Relaxed surfaces of AlLaSrO4 (Cmcm)

Miller indices refer to the conventional cell with roughly a = 5.3 Å, b = 12.6 Å, c = 5.3 Å. A slab's termination, or an adsorbate's site, needn't be the most stable one. Unless it was free, the lattice is the bulk crystal's, which may come from another functional.

A (010) slab (4 Al, 4 La, 16 O and 4 Sr atoms), relaxed in r2SCAN:
28
Lattice="5.3113 0 0 0 5.3147 0 0 0 26.1235" pbc="T T F"
O 2.656 1.329 7.907
O 0 3.986 7.941
Sr 2.656 3.986 8.064
La 0 1.329 8.212
Al 2.656 1.329 9.843
O 1.331 0.014 9.91
O 3.98 0.014 9.91
O 1.331 2.643 9.91
O 3.98 2.643 9.91
Al 0 3.986 9.908
La 2.656 3.986 11.665
Sr 0 1.329 11.751
O 0 3.986 11.881
O 2.656 1.329 12.037
O 2.656 3.986 14.087
O 0 1.329 14.242
Sr 0 3.986 14.372
La 2.656 1.329 14.458
Al 0 1.329 16.215
O 1.331 2.672 16.214
O 3.98 2.672 16.214
O 1.331 5.3 16.214
O 3.98 5.3 16.214
Al 2.656 3.986 16.281
La 0 3.986 17.911
Sr 2.656 1.329 18.059
O 0 1.329 18.182
O 2.656 3.986 18.217
